Relaxed structures from a DFT study of Sb on Si's site at the I3 (T2) stacking fault on (0001) in Si (P63/mmc)

They can include metastable forms, forms that only their symmetry keeps from distorting, and reference structures, such as a clean host or a free molecule. Many lattices were held, and may come from another functional. Learned potentials proposed many of the starting structures, and made any amorphous part.

A periodic cell with the fault and a point defect at one site (1 Sb and 239 Si atoms, charge +1), relaxed in r2SCAN:
240
Lattice="11.487 -6.632 0 0 13.264 0 0 0 31.6319" pbc="T T T"
Si 5.744 -3.316 0.023
Si 9.573 -3.316 0.022
Si 0.001 0 0.022
Si 3.829 0 0.023
Si 7.658 0 0.023
Si 1.915 3.316 0.022
Si 5.743 3.316 0.023
Si 9.573 3.317 0.022
Si 0.001 6.632 0.023
Si 3.829 6.632 0.022
Si 7.659 6.632 0.022
Si 1.915 9.949 0.022
Si 5.744 -3.315 2.39
Si 9.573 -3.316 2.389
Si 0.001 0.001 2.39
Si 3.829 0.001 2.39
Si 7.658 0.001 2.39
Si 1.915 3.316 2.39
Si 5.743 3.316 2.39
Si 9.573 3.317 2.39
Si 0.001 6.632 2.39
Si 3.829 6.632 2.389
Si 7.659 6.633 2.389
Si 1.915 9.949 2.389
Si 7.659 -4.42 3.185
Si 1.915 -1.104 3.187
Si 5.744 -1.104 3.187
Si 9.573 -1.105 3.185
Si 0.001 2.211 3.187
Si 3.829 2.211 3.187
Si 7.659 2.212 3.185
Si 1.915 5.527 3.186
Si 5.744 5.527 3.185
Si 9.573 5.528 3.186
Si 0.001 8.844 3.185
Si 3.829 8.843 3.185
Si 7.659 -4.42 5.552
Si 1.915 -1.105 5.555
Si 5.744 -1.105 5.555
Si 9.573 -1.105 5.552
Si 0 2.212 5.555
Si 3.83 2.211 5.555
Si 7.658 2.212 5.552
Si 1.915 5.527 5.554
Si 5.744 5.527 5.552
Si 9.573 5.528 5.554
Si 0.001 8.844 5.552
Si 3.829 8.844 5.552
Si 5.744 -3.317 6.348
Si 7.659 0.002 6.348
Si 9.573 3.316 6.348
Si -0.001 6.633 6.348
Si 3.83 6.633 6.347
Si 7.658 6.633 6.347
Si 9.573 -3.315 6.35
Si 0.001 0.001 6.352
Si 3.829 0.001 6.352
Si 1.915 3.317 6.351
Si 5.744 3.317 6.351
Si 1.915 9.948 6.351
Si 9.572 -3.314 8.718
Si -0.001 0 8.72
Si 3.83 0 8.72
Si 7.661 0.002 8.714
Si 11.484 0.003 8.714
Si 1.915 3.318 8.72
Si 5.745 3.317 8.719
Si 9.572 3.313 8.714
Si 3.832 6.635 8.714
Si 7.655 6.634 8.714
Si 1.915 9.947 8.718
Si 5.745 9.945 8.714
Si 7.659 -4.421 9.515
Si 1.915 -1.106 9.515
Si 5.75 -1.108 9.504
Si 9.574 -1.104 9.515
Si 0 2.212 9.515
Si 3.83 2.212 9.515
Si 7.658 2.211 9.516
Si 1.915 5.535 9.503
Si 5.743 5.528 9.515
Si 9.567 5.524 9.504
Si 0 8.844 9.515
Si 3.83 8.844 9.515
Si 11.477 -4.415 11.886
Si 5.762 -1.115 11.869
Si 9.573 -1.102 11.885
Si 3.839 2.217 11.886
Si 7.66 2.209 11.885
Si 11.485 2.21 11.885
Si 1.915 5.547 11.868
Si 5.744 5.53 11.885
Si 9.555 5.516 11.869
Si 3.832 8.842 11.885
Si 7.657 8.841 11.885
Si 1.915 12.147 11.886
Si 3.844 -0.008 12.641
Si 1.915 3.333 12.641
Si 11.473 6.624 12.64
Si 9.566 -3.311 12.682
Si 7.661 0.001 12.683
Si 11.485 0.002 12.683
Si 5.751 3.321 12.682
Si 9.572 3.313 12.683
Si 3.831 6.634 12.683
Si 7.656 6.633 12.683
Si 1.915 9.939 12.682
Si 5.745 9.946 12.683
Si 9.57 -3.314 15.031
Si 3.994 -0.095 14.974
Si 7.682 -0.008 15.034
Si 11.483 0.024 15.034
Si 5.747 3.318 15.031
Si 9.554 3.3 15.034
Si 1.914 3.506 14.975
Si 11.323 6.537 14.975
Si 7.636 6.624 15.034
Si 3.834 6.656 15.034
Si 1.915 9.944 15.032
Si 5.763 9.932 15.035
Si 7.661 -2.212 15.842
Si 11.456 -2.174 15.847
Sb 1.915 1.105 15.845
Si 5.791 1.114 15.847
Si 9.573 1.105 15.844
Si 7.657 4.42 15.842
Si 11.471 4.375 15.847
Si 3.861 4.458 15.847
Si 1.915 7.739 15.842
Si 5.744 7.737 15.843
Si 9.526 7.746 15.847
Si 3.845 11.007 15.847
Si 9.566 -5.523 18.218
Si 7.657 -2.21 18.214
Si 11.481 -2.206 18.219
Si 5.752 1.109 18.219
Si 9.573 1.105 18.215
Si 3.836 4.426 18.219
Si 7.661 4.422 18.213
Si 1.915 7.734 18.213
Si 5.744 7.737 18.215
Si -0.001 11.044 18.219
Si 3.83 11.044 18.219
Si 1.914 1.105 18.418
Si 5.748 -3.319 19.015
Si 9.569 -3.314 19.014
Si 3.864 -0.02 19.041
Si 7.663 -0.002 19.015
Si 5.749 3.319 19.014
Si 9.57 3.313 19.015
Si 1.915 3.356 19.043
Si 0.001 6.636 19.015
Si 3.83 6.636 19.015
Si 7.655 6.63 19.014
Si 11.453 6.611 19.042
Si 1.915 9.942 19.014
Si 5.744 -3.317 21.366
Si 9.571 -3.315 21.366
Si 3.84 -0.007 21.388
Si 7.659 -0.001 21.366
Si 1.915 3.328 21.389
Si 5.746 3.316 21.365
Si 9.572 3.314 21.366
Si 0 6.632 21.366
Si 3.83 6.632 21.365
Si 7.658 6.631 21.365
Si 11.476 6.625 21.389
Si 1.915 9.945 21.365
Si 11.484 -4.42 22.161
Si 5.754 -1.112 22.171
Si 9.573 -1.105 22.159
Si 3.833 2.212 22.161
Si 7.659 2.209 22.16
Si 1.915 5.538 22.172
Si 5.744 5.527 22.159
Si 9.563 5.52 22.171
Si -0.001 8.842 22.159
Si 3.831 8.842 22.159
Si 7.658 8.841 22.159
Si 1.915 12.154 22.161
Si 7.658 -4.422 24.529
Si 5.748 -1.108 24.537
Si 9.573 -1.105 24.529
Si 0 2.211 24.531
Si 3.831 2.211 24.531
Si 7.659 2.21 24.529
Si 1.915 5.53 24.537
Si 5.744 5.526 24.529
Si 9.57 5.524 24.537
Si 0 8.842 24.529
Si 3.83 8.842 24.529
Si 1.915 12.157 24.531
Si 9.572 -3.316 25.326
Si 0 -0.001 25.326
Si 3.83 -0.001 25.326
Si 7.66 0 25.329
Si 11.486 0.001 25.329
Si 1.915 3.316 25.326
Si 5.745 3.316 25.327
Si 9.573 3.313 25.329
Si 3.831 6.633 25.328
Si 7.656 6.632 25.328
Si 1.915 9.946 25.327
Si 5.744 9.945 25.329
Si 5.744 -3.317 27.696
Si 9.572 -3.316 27.694
Si 0.001 0 27.693
Si 3.829 0 27.694
Si 7.659 0 27.696
Si 1.915 3.316 27.693
Si 5.744 3.316 27.694
Si 9.573 3.315 27.695
Si 0 6.632 27.696
Si 3.83 6.632 27.695
Si 7.658 6.633 27.695
Si 1.915 9.947 27.694
Si 7.659 -4.421 28.492
Si 1.915 -1.106 28.49
Si 5.744 -1.105 28.491
Si 9.573 -1.106 28.492
Si 0 2.211 28.489
Si 3.83 2.211 28.49
Si 7.659 2.211 28.492
Si 1.915 5.526 28.49
Si 5.745 5.527 28.491
Si 9.573 5.527 28.49
Si 0.001 8.842 28.492
Si 3.829 8.842 28.492
Si 7.659 -4.421 30.859
Si 1.915 -1.105 30.858
Si 5.744 -1.105 30.858
Si 9.573 -1.105 30.859
Si 0.001 2.211 30.857
Si 3.83 2.211 30.857
Si 7.659 2.211 30.859
Si 1.915 5.527 30.857
Si 5.744 5.527 30.859
Si 9.573 5.527 30.858
Si 0.001 8.843 30.859
Si 3.83 8.843 30.859

A periodic cell with the fault and a point defect at one site (1 Sb and 239 Si atoms, charge +1), relaxed in r2SCAN:
240
Lattice="11.487 -6.632 0 0 13.264 0 0 0 31.6319" pbc="T T T"
Si 5.744 -3.316 0.02
Si 9.573 -3.316 0.021
Si 0 0 0.021
Si 3.829 0 0.021
Si 7.658 0 0.02
Si 1.914 3.316 0.021
Si 5.744 3.316 0.02
Si 9.573 3.316 0.021
Si 0 6.632 0.02
Si 3.829 6.632 0.02
Si 7.658 6.632 0.021
Si 1.915 9.948 0.021
Si 5.744 -3.316 2.387
Si 9.573 -3.316 2.388
Si 0 0 2.389
Si 3.829 0 2.388
Si 7.658 0 2.387
Si 1.915 3.316 2.388
Si 5.744 3.316 2.387
Si 9.573 3.316 2.389
Si 0 6.632 2.387
Si 3.829 6.632 2.387
Si 7.658 6.632 2.388
Si 1.915 9.948 2.388
Si 7.658 -4.421 3.183
Si 1.915 -1.105 3.185
Si 5.745 -1.105 3.183
Si 9.573 -1.104 3.184
Si 0 2.211 3.185
Si 3.83 2.211 3.183
Si 7.658 2.21 3.184
Si 1.915 5.528 3.184
Si 5.743 5.527 3.184
Si 9.573 5.527 3.185
Si 0.001 8.842 3.183
Si 3.83 8.843 3.184
Si 7.656 -4.42 5.549
Si 3.832 2.212 5.549
Si 0 8.841 5.55
Si 1.916 -1.106 5.553
Si 5.745 -1.106 5.551
Si 9.573 -1.103 5.551
Si 0 2.212 5.553
Si 7.657 2.21 5.551
Si 1.915 5.529 5.551
Si 5.742 5.526 5.551
Si 9.572 5.526 5.553
Si 3.831 8.842 5.551
Si 5.743 -3.315 6.35
Si 9.57 -3.314 6.344
Si 0 0 6.348
Si 3.832 0.002 6.344
Si 1.917 3.318 6.344
Si 5.745 3.317 6.35
Si 9.573 3.313 6.344
Si 0 6.631 6.35
Si 7.656 6.634 6.344
Si 1.915 9.945 6.344
Si 7.658 0 6.35
Si 3.829 6.632 6.35
Si 5.743 -3.315 8.718
Si 9.566 -3.31 8.71
Si 0 0 8.718
Si 3.837 0.003 8.71
Si 7.658 0 8.718
Si 1.921 3.322 8.71
Si 5.744 3.317 8.718
Si 9.571 3.308 8.71
Si 0 6.631 8.718
Si 3.829 6.632 8.718
Si 7.65 6.635 8.71
Si 1.916 9.94 8.71
Si 7.658 -4.421 9.514
Si 1.926 -1.111 9.492
Si 5.746 -1.105 9.516
Si 9.573 -1.103 9.516
Si 0.001 2.223 9.492
Si 3.83 2.211 9.514
Si 7.657 2.21 9.516
Si 1.915 5.529 9.516
Si 5.742 5.527 9.516
Si 9.562 5.521 9.491
Si 0 8.842 9.514
Si 3.831 8.842 9.517
Si 7.651 -4.417 11.884
Si 1.951 -1.126 11.857
Si 5.747 -1.106 11.887
Si 9.572 -1.102 11.887
Si 3.837 2.215 11.884
Si 7.656 2.209 11.887
Si 0 2.252 11.857
Si 1.916 5.53 11.887
Si 5.741 5.526 11.887
Si 9.537 5.506 11.857
Si 0 8.835 11.884
Si 3.831 8.841 11.887
Si 0 0 12.48
Si 5.739 -3.313 12.689
Si 9.562 -3.313 12.682
Si 3.837 0.008 12.682
Si 7.658 0 12.687
Si 1.925 3.319 12.682
Si 5.748 3.319 12.689
Si 9.576 3.306 12.682
Si 0 6.627 12.689
Si 3.829 6.632 12.687
Si 7.65 6.64 12.682
Si 1.912 9.938 12.682
Si 5.742 -3.315 15.04
Si 9.559 -3.27 15.034
Sb 0 0 15.034
Si 3.876 -0.01 15.034
Si 7.658 0 15.037
Si 5.746 3.317 15.04
Si 9.541 3.281 15.034
Si 1.929 3.362 15.033
Si 0 6.631 15.04
Si 3.83 6.632 15.037
Si 7.612 6.622 15.033
Si 1.948 9.913 15.034
Si 7.641 -2.195 15.847
Si 5.766 1.113 15.847
Si 9.567 1.083 15.847
Si 3.847 4.437 15.847
Si 1.92 7.715 15.847
Si 5.722 7.744 15.847
Si 9.41 -5.433 15.908
Si 3.833 -2.212 15.853
Si 2.077 1.199 15.908
Si 0 4.425 15.853
Si 7.655 4.42 15.853
Si 0 10.866 15.908
Si 3.83 -2.211 18.224
Si 7.654 -2.207 18.22
Si 5.749 1.107 18.22
Si 9.572 1.1 18.22
Si 0 4.422 18.224
Si 3.833 4.425 18.22
Si 7.658 4.421 18.224
Si 1.916 7.732 18.22
Si 5.738 7.739 18.22
Si 9.553 -5.516 18.263
Si 1.934 1.117 18.262
Si 0 11.031 18.262
Si 5.744 -3.316 19.017
Si 9.569 -3.3 19.029
Si 0 0 19
Si 3.845 -0.005 19.029
Si 7.658 0 19.019
Si 1.919 3.332 19.029
Si 5.744 3.316 19.017
Si 9.561 3.305 19.029
Si 0 6.632 19.017
Si 3.829 6.632 19.019
Si 7.643 6.627 19.029
Si 1.927 9.937 19.029
Si 5.744 -3.316 21.368
Si 9.571 -3.311 21.376
Si 0 0 21.359
Si 3.835 -0.002 21.376
Si 7.658 0 21.369
Si 1.916 3.321 21.376
Si 5.743 3.316 21.368
Si 9.569 3.311 21.376
Si 0 6.632 21.368
Si 3.829 6.632 21.369
Si 7.652 6.63 21.376
Si 1.918 9.943 21.376
Si 7.657 -4.421 22.162
Si 1.915 -1.106 22.156
Si 5.747 -1.108 22.165
Si 9.573 -1.101 22.165
Si 0 2.211 22.156
Si 3.83 2.211 22.162
Si 7.654 2.208 22.165
Si 1.915 5.531 22.165
Si 5.74 5.524 22.165
Si 9.572 5.526 22.156
Si 0 8.841 22.162
Si 3.833 8.84 22.165
Si 7.658 -4.421 24.531
Si 1.914 -1.105 24.527
Si 5.745 -1.106 24.533
Si 9.573 -1.104 24.533
Si 0 2.209 24.527
Si 3.83 2.211 24.531
Si 7.657 2.21 24.533
Si 1.915 5.528 24.533
Si 5.743 5.526 24.533
Si 9.574 5.527 24.527
Si 0 8.842 24.531
Si 3.831 8.842 24.533
Si 5.744 -3.317 25.329
Si 9.573 -3.316 25.325
Si 0 0 25.325
Si 3.829 -0.001 25.325
Si 7.658 0 25.329
Si 1.914 3.316 25.325
Si 5.743 3.315 25.329
Si 9.572 3.316 25.325
Si 0 6.632 25.329
Si 3.829 6.632 25.329
Si 7.659 6.631 25.325
Si 1.915 9.948 25.325
Si 5.744 -3.316 27.695
Si 9.573 -3.316 27.692
Si 0 0 27.693
Si 3.829 0 27.692
Si 7.658 0 27.695
Si 1.914 3.316 27.692
Si 5.743 3.316 27.695
Si 9.573 3.316 27.693
Si 0 6.633 27.695
Si 3.829 6.632 27.695
Si 7.659 6.632 27.693
Si 1.915 9.948 27.692
Si 7.659 -4.422 28.489
Si 1.915 -1.105 28.489
Si 5.743 -1.105 28.489
Si 9.573 -1.106 28.489
Si 0 2.211 28.489
Si 3.828 2.21 28.489
Si 7.659 2.211 28.49
Si 1.915 5.526 28.489
Si 5.744 5.527 28.49
Si 9.573 5.527 28.489
Si 0 8.844 28.489
Si 3.829 8.843 28.49
Si 7.659 -4.422 30.857
Si 1.915 -1.105 30.857
Si 5.744 -1.105 30.857
Si 9.573 -1.106 30.857
Si 0 2.211 30.857
Si 3.829 2.21 30.857
Si 7.659 2.211 30.857
Si 1.915 5.527 30.857
Si 5.744 5.527 30.857
Si 9.573 5.527 30.857
Si 0 8.843 30.857
Si 3.829 8.843 30.857

A periodic cell with the fault and a point defect at one site (1 Sb and 239 Si atoms, charge +1), relaxed in r2SCAN:
240
Lattice="11.487 -6.632 0 0 13.264 0 0 0 31.6319" pbc="T T T"
Si 5.743 -3.316 0.016
Si 9.573 -3.316 0.019
Si 0 0 0.019
Si 3.828 -0.001 0.019
Si 7.658 0 0.017
Si 1.914 3.316 0.019
Si 5.743 3.316 0.016
Si 9.572 3.316 0.019
Si 0 6.632 0.016
Si 3.829 6.632 0.017
Si 7.658 6.631 0.019
Si 1.914 9.948 0.019
Si 5.743 -3.316 2.383
Si 9.573 -3.316 2.387
Si 0 0 2.386
Si 3.828 -0.001 2.387
Si 7.658 0 2.383
Si 1.914 3.316 2.387
Si 5.744 3.316 2.383
Si 9.572 3.316 2.387
Si 0 6.631 2.383
Si 3.829 6.632 2.383
Si 7.658 6.631 2.386
Si 1.915 9.948 2.387
Si 7.657 -4.421 3.179
Si 1.913 -1.105 3.185
Si 5.745 -1.106 3.18
Si 9.573 -1.104 3.18
Si 0 2.209 3.185
Si 3.83 2.211 3.179
Si 7.657 2.21 3.18
Si 1.915 5.528 3.18
Si 5.743 5.526 3.18
Si 9.574 5.527 3.185
Si 0 8.841 3.179
Si 3.83 8.842 3.18
Si 7.655 -4.42 5.545
Si 5.747 -1.107 5.547
Si 9.573 -1.102 5.547
Si 3.832 2.212 5.546
Si 7.656 2.209 5.547
Si 1.915 5.53 5.547
Si 5.741 5.525 5.547
Si 0 8.839 5.546
Si 3.832 8.841 5.547
Si 1.916 -1.106 5.554
Si 0 2.212 5.554
Si 9.572 5.526 5.554
Si 5.743 -3.316 6.348
Si 9.568 -3.312 6.339
Si 3.834 0.002 6.339
Si 7.658 0 6.346
Si 1.919 3.319 6.339
Si 5.745 3.316 6.348
Si 9.572 3.311 6.339
Si 0 6.631 6.348
Si 3.829 6.632 6.346
Si 7.653 6.634 6.339
Si 1.916 9.943 6.339
Si 0 0 6.356
Si 5.743 -3.316 8.716
Si 9.56 -3.305 8.704
Si 0 0 8.733
Si 3.845 0.005 8.704
Si 7.658 0 8.714
Si 1.927 3.327 8.704
Si 5.744 3.316 8.716
Si 9.569 3.3 8.704
Si 0 6.632 8.716
Si 3.829 6.632 8.714
Si 7.642 6.637 8.704
Si 1.918 9.932 8.704
Si 7.658 -4.421 9.514
Si 1.934 -1.116 9.476
Si 5.749 -1.107 9.518
Si 9.572 -1.1 9.518
Si 0 2.233 9.476
Si 3.83 2.211 9.514
Si 7.655 2.207 9.518
Si 1.916 5.532 9.518
Si 5.739 5.525 9.518
Si 9.554 5.516 9.476
Si 0 8.842 9.514
Si 3.833 8.839 9.518
Si 2.077 -1.199 11.828
Si 0 2.398 11.828
Si 9.41 5.433 11.828
Si 7.654 -4.419 11.883
Si 5.766 -1.112 11.889
Si 9.568 -1.083 11.889
Si 3.832 2.212 11.883
Si 7.641 2.195 11.889
Si 1.92 5.55 11.889
Si 5.721 5.519 11.889
Si 0 8.839 11.883
Si 3.846 8.828 11.889
Si 5.745 -3.317 12.697
Si 9.54 -3.281 12.703
Sb 0 0 12.703
Si 3.875 0.011 12.703
Si 7.658 0 12.699
Si 5.742 3.315 12.697
Si 9.558 3.27 12.703
Si 1.947 3.351 12.703
Si 0 6.634 12.697
Si 3.829 6.632 12.699
Si 7.611 6.642 12.703
Si 1.928 9.903 12.703
Si 5.748 -3.319 15.048
Si 7.658 0 15.049
Si 5.739 3.313 15.048
Si 0 6.637 15.048
Si 3.829 6.632 15.049
Si 9.575 -3.306 15.054
Si 3.836 -0.008 15.054
Si 1.911 3.326 15.054
Si 9.562 3.314 15.054
Si 7.651 6.624 15.054
Si 1.925 9.945 15.055
Si 0 0 15.255
Si 7.656 -2.208 15.849
Si 5.746 1.106 15.849
Si 9.571 1.103 15.849
Si 3.831 4.423 15.849
Si 1.916 7.734 15.849
Si 5.741 7.738 15.849
Si 9.536 -5.506 15.879
Si 3.836 -2.215 15.852
Si 1.95 1.126 15.879
Si 0 4.43 15.852
Si 7.651 4.417 15.852
Si 0 11.012 15.879
Si 9.561 -5.521 18.247
Si 3.829 -2.211 18.224
Si 7.656 -2.21 18.221
Si 1.925 1.111 18.246
Si 5.745 1.106 18.221
Si 9.572 1.103 18.221
Si 0 4.422 18.223
Si 3.83 4.422 18.221
Si 7.657 4.42 18.224
Si 1.915 7.736 18.221
Si 5.742 7.738 18.221
Si 0 11.041 18.247
Si 5.744 -3.317 19.015
Si 9.571 -3.308 19.023
Si 0 0 19.016
Si 3.837 -0.003 19.023
Si 7.658 0 19.015
Si 1.916 3.324 19.022
Si 5.742 3.315 19.015
Si 9.566 3.311 19.023
Si 0 6.633 19.015
Si 3.829 6.632 19.015
Si 7.65 6.629 19.023
Si 1.921 9.942 19.023
Si 5.743 -3.317 21.366
Si 9.572 -3.313 21.371
Si -0.001 -0.001 21.367
Si 3.831 -0.002 21.371
Si 7.657 -0.001 21.365
Si 1.914 3.319 21.37
Si 5.743 3.315 21.366
Si 9.569 3.314 21.371
Si -0.001 6.632 21.366
Si 3.828 6.632 21.365
Si 7.654 6.63 21.371
Si 1.916 9.946 21.371
Si 7.657 -4.422 22.158
Si 1.915 -1.106 22.158
Si 5.745 -1.107 22.16
Si 9.572 -1.103 22.16
Si 0 2.211 22.158
Si 3.829 2.211 22.158
Si 7.655 2.209 22.16
Si 1.914 5.529 22.16
Si 5.741 5.525 22.16
Si 9.571 5.526 22.158
Si -0.001 8.842 22.158
Si 3.831 8.841 22.16
Si 7.658 -4.422 24.527
Si 1.914 -1.106 24.527
Si 5.744 -1.106 24.529
Si 9.572 -1.105 24.529
Si 0 2.21 24.527
Si 3.829 2.21 24.528
Si 7.657 2.21 24.529
Si 1.914 5.527 24.529
Si 5.742 5.526 24.529
Si 9.572 5.526 24.527
Si 0 8.842 24.527
Si 3.83 8.842 24.529
Si 5.744 -3.317 25.325
Si 9.572 -3.316 25.323
Si 0 0 25.323
Si 3.829 -0.001 25.323
Si 7.658 0 25.325
Si 1.914 3.316 25.323
Si 5.743 3.315 25.325
Si 9.572 3.315 25.323
Si 0 6.632 25.325
Si 3.829 6.631 25.325
Si 7.657 6.632 25.323
Si 1.914 9.947 25.323
Si 5.743 -3.316 27.691
Si 9.572 -3.317 27.69
Si 0 0 27.69
Si 3.828 0 27.69
Si 7.658 0 27.692
Si 1.914 3.315 27.69
Si 5.743 3.315 27.692
Si 9.572 3.316 27.69
Si 0 6.632 27.691
Si 3.829 6.632 27.692
Si 7.658 6.632 27.69
Si 1.914 9.948 27.69
Si 7.658 -4.422 28.487
Si 1.914 -1.106 28.486
Si 5.743 -1.105 28.486
Si 9.572 -1.106 28.486
Si 0 2.21 28.486
Si 3.828 2.21 28.487
Si 7.658 2.211 28.486
Si 1.914 5.526 28.487
Si 5.744 5.527 28.486
Si 9.573 5.526 28.486
Si 0 8.843 28.487
Si 3.829 8.843 28.486
Si 7.659 -4.422 30.854
Si 1.914 -1.105 30.854
Si 5.743 -1.105 30.854
Si 9.572 -1.106 30.854
Si 0 2.21 30.854
Si 3.828 2.21 30.855
Si 7.658 2.211 30.854
Si 1.914 5.526 30.854
Si 5.744 5.527 30.854
Si 9.573 5.527 30.854
Si 0 8.843 30.854
Si 3.829 8.843 30.854

A periodic cell with the fault and a point defect at one site (1 Sb and 239 Si atoms, charge +1), relaxed in r2SCAN:
240
Lattice="11.487 -6.632 0 0 13.264 0 0 0 31.6319" pbc="T T T"
Si 5.744 -3.317 0.015
Si 9.572 -3.316 0.016
Si 3.829 -0.001 0.017
Si 7.659 -0.001 0.015
Si 1.915 3.315 0.017
Si 5.743 3.315 0.017
Si 9.573 3.316 0.016
Si 0 6.632 0.015
Si 3.829 6.632 0.015
Si 7.659 6.632 0.016
Si 1.915 9.947 0.015
Si -0.001 13.263 0.015
Si 9.571 -3.316 2.383
Si 3.829 -0.002 2.385
Si 7.66 -0.002 2.382
Si 11.485 0 2.383
Si 1.914 3.316 2.385
Si 5.744 3.316 2.385
Si 9.574 3.316 2.383
Si 3.829 6.633 2.382
Si 7.659 6.632 2.383
Si 11.485 6.63 2.382
Si 1.914 9.946 2.383
Si 5.744 9.946 2.383
Si 7.658 -4.422 3.181
Si 11.485 -4.423 3.177
Si 5.746 -1.107 3.176
Si 9.573 -1.106 3.181
Si 3.829 2.21 3.18
Si 7.661 2.209 3.177
Si 1.914 5.529 3.176
Si 5.744 5.529 3.177
Si 9.572 5.526 3.182
Si 0 8.842 3.181
Si 3.829 8.843 3.181
Si 1.912 12.157 3.176
Si 7.658 -4.422 5.55
Si 11.479 -4.424 5.543
Si 5.75 -1.112 5.543
Si 9.573 -1.106 5.55
Si 7.666 2.208 5.543
Si 1.913 5.535 5.543
Si 5.746 5.534 5.543
Si 9.573 5.526 5.55
Si 0 8.842 5.55
Si 3.829 8.842 5.55
Si 1.909 12.153 5.543
Si 3.829 2.21 5.55
Si 9.57 -3.316 6.349
Si 0 0 6.348
Si 3.829 -0.013 6.325
Si 7.658 0 6.347
Si 11.485 0.001 6.349
Si 1.904 3.322 6.325
Si 5.754 3.322 6.325
Si 9.575 3.317 6.349
Si 3.829 6.631 6.348
Si 7.66 6.633 6.349
Si 1.914 9.945 6.349
Si 5.744 9.945 6.349
Si 9.568 -3.315 8.717
Si 3.829 -0.04 8.69
Si 7.662 -0.003 8.716
Si 11.483 0.002 8.717
Si 1.88 3.336 8.69
Si 5.778 3.336 8.69
Si 9.577 3.317 8.717
Si 3.829 6.636 8.717
Si 7.662 6.634 8.717
Si 11.484 6.629 8.717
Si 1.914 9.943 8.717
Si 5.744 9.943 8.717
Si 3.829 2.21 9.32
Si 7.659 -4.422 9.523
Si 11.479 -4.425 9.517
Si 5.751 -1.111 9.517
Si 9.574 -1.106 9.522
Si 7.667 2.207 9.517
Si 1.913 5.535 9.517
Si 5.745 5.535 9.517
Si 9.572 5.526 9.522
Si 0 8.842 9.523
Si 3.829 8.844 9.522
Si 1.908 12.153 9.517
Si 7.658 -4.422 11.892
Si 11.44 -4.431 11.887
Si 5.776 -1.142 11.887
Si 9.571 -1.105 11.892
Sb 3.829 2.21 11.89
Si 7.706 2.201 11.887
Si 9.576 5.528 11.892
Si 1.899 5.572 11.887
Si 5.76 5.572 11.887
Si 0 8.842 11.892
Si 3.829 8.84 11.892
Si 1.883 12.122 11.888
Si 9.549 -3.308 12.702
Si 7.661 -0.002 12.705
Si 11.468 0.015 12.702
Si 9.596 3.324 12.702
Si 3.829 6.635 12.705
Si 7.677 6.647 12.702
Si 11.484 6.63 12.705
Si 1.911 9.923 12.702
Si 5.747 9.923 12.702
Si 3.829 -0.19 12.762
Si 1.75 3.411 12.762
Si 5.908 3.41 12.762
Si 9.57 -3.316 15.053
Si 3.83 -0.017 15.095
Si 7.666 -0.004 15.054
Si 1.901 3.324 15.095
Si 5.759 3.324 15.095
Si 9.576 3.316 15.053
Si -0.001 6.635 15.053
Si 3.83 6.64 15.054
Si 7.66 6.635 15.053
Si 11.481 6.628 15.054
Si 1.913 9.945 15.053
Si 5.746 9.945 15.053
Si 5.754 1.099 15.85
Si 3.829 4.432 15.85
Si 9.572 -5.525 15.851
Si 7.657 -2.213 15.851
Si 11.47 -2.201 15.867
Si 1.905 1.099 15.85
Si 9.574 1.107 15.851
Si 7.676 4.431 15.867
Si 1.912 7.737 15.851
Si 5.747 7.737 15.851
Si 3.829 11.032 15.867
Si 0.002 11.051 15.851
Si 9.574 -5.526 18.222
Si 7.657 -2.211 18.222
Si 11.481 -2.207 18.234
Si 1.914 1.105 18.223
Si 5.745 1.104 18.223
Si 9.573 1.106 18.222
Si 3.83 4.422 18.223
Si 7.665 4.425 18.234
Si 1.914 7.736 18.222
Si 5.745 7.736 18.222
Si 3.83 11.046 18.234
Si 0.002 11.053 18.222
Si 9.569 -3.317 19.018
Si 0 -0.001 19.014
Si 3.83 -0.002 19.013
Si 7.66 -0.001 19.014
Si 1.914 3.317 19.013
Si 5.746 3.317 19.013
Si 9.577 3.315 19.018
Si -0.001 6.636 19.019
Si 3.83 6.633 19.014
Si 7.66 6.636 19.018
Si 1.913 9.945 19.018
Si 5.747 9.945 19.019
Si 5.745 -3.318 21.367
Si 9.571 -3.317 21.367
Si 0 0 21.364
Si 3.829 -0.001 21.364
Si 7.658 -0.001 21.364
Si 1.915 3.315 21.364
Si 5.744 3.315 21.363
Si 9.574 3.315 21.367
Si 0 6.633 21.367
Si 3.829 6.631 21.364
Si 7.659 6.633 21.367
Si 1.914 9.946 21.367
Si 7.659 -4.422 22.161
Si 1.915 -1.106 22.155
Si 5.744 -1.106 22.155
Si 9.573 -1.106 22.156
Si 0 2.21 22.155
Si 3.829 2.21 22.155
Si 7.659 2.21 22.155
Si 1.915 5.526 22.155
Si 5.744 5.526 22.155
Si 9.573 5.526 22.156
Si 0 8.842 22.161
Si 3.829 8.842 22.156
Si 7.659 -4.422 24.528
Si 1.915 -1.106 24.525
Si 5.744 -1.106 24.525
Si 9.573 -1.106 24.526
Si 0.001 2.21 24.525
Si 3.83 2.21 24.524
Si 7.658 2.21 24.525
Si 1.915 5.526 24.525
Si 5.744 5.526 24.525
Si 9.573 5.526 24.525
Si 0.001 8.842 24.528
Si 3.83 8.842 24.525
Si 5.743 -3.316 25.321
Si 9.573 -3.317 25.321
Si 0.001 -0.001 25.321
Si 3.829 0 25.321
Si 7.658 0 25.321
Si 1.915 3.315 25.321
Si 5.744 3.315 25.321
Si 9.572 3.315 25.321
Si 0 6.631 25.321
Si 3.829 6.631 25.321
Si 7.658 6.631 25.321
Si 1.915 9.948 25.321
Si 5.744 -3.316 27.688
Si 9.573 -3.317 27.688
Si 0 -0.001 27.688
Si 3.829 -0.001 27.688
Si 7.658 -0.001 27.688
Si 1.915 3.315 27.688
Si 5.744 3.315 27.688
Si 9.572 3.315 27.688
Si 0 6.631 27.688
Si 3.829 6.631 27.688
Si 7.658 6.631 27.688
Si 1.915 9.948 27.688
Si 7.658 -4.422 28.483
Si 1.915 -1.106 28.485
Si 5.744 -1.106 28.485
Si 9.573 -1.106 28.484
Si 0.001 2.21 28.485
Si 3.829 2.21 28.484
Si 7.658 2.21 28.485
Si 1.915 5.526 28.485
Si 5.744 5.526 28.485
Si 9.573 5.526 28.484
Si 0 8.842 28.483
Si 3.829 8.842 28.484
Si 7.658 -4.422 30.851
Si 1.915 -1.106 30.852
Si 5.744 -1.106 30.852
Si 9.573 -1.106 30.851
Si 0 2.21 30.852
Si 3.829 2.21 30.852
Si 7.658 2.21 30.852
Si 1.915 5.526 30.852
Si 5.744 5.526 30.852
Si 9.573 5.526 30.851
Si 0 8.842 30.851
Si 3.829 8.842 30.851
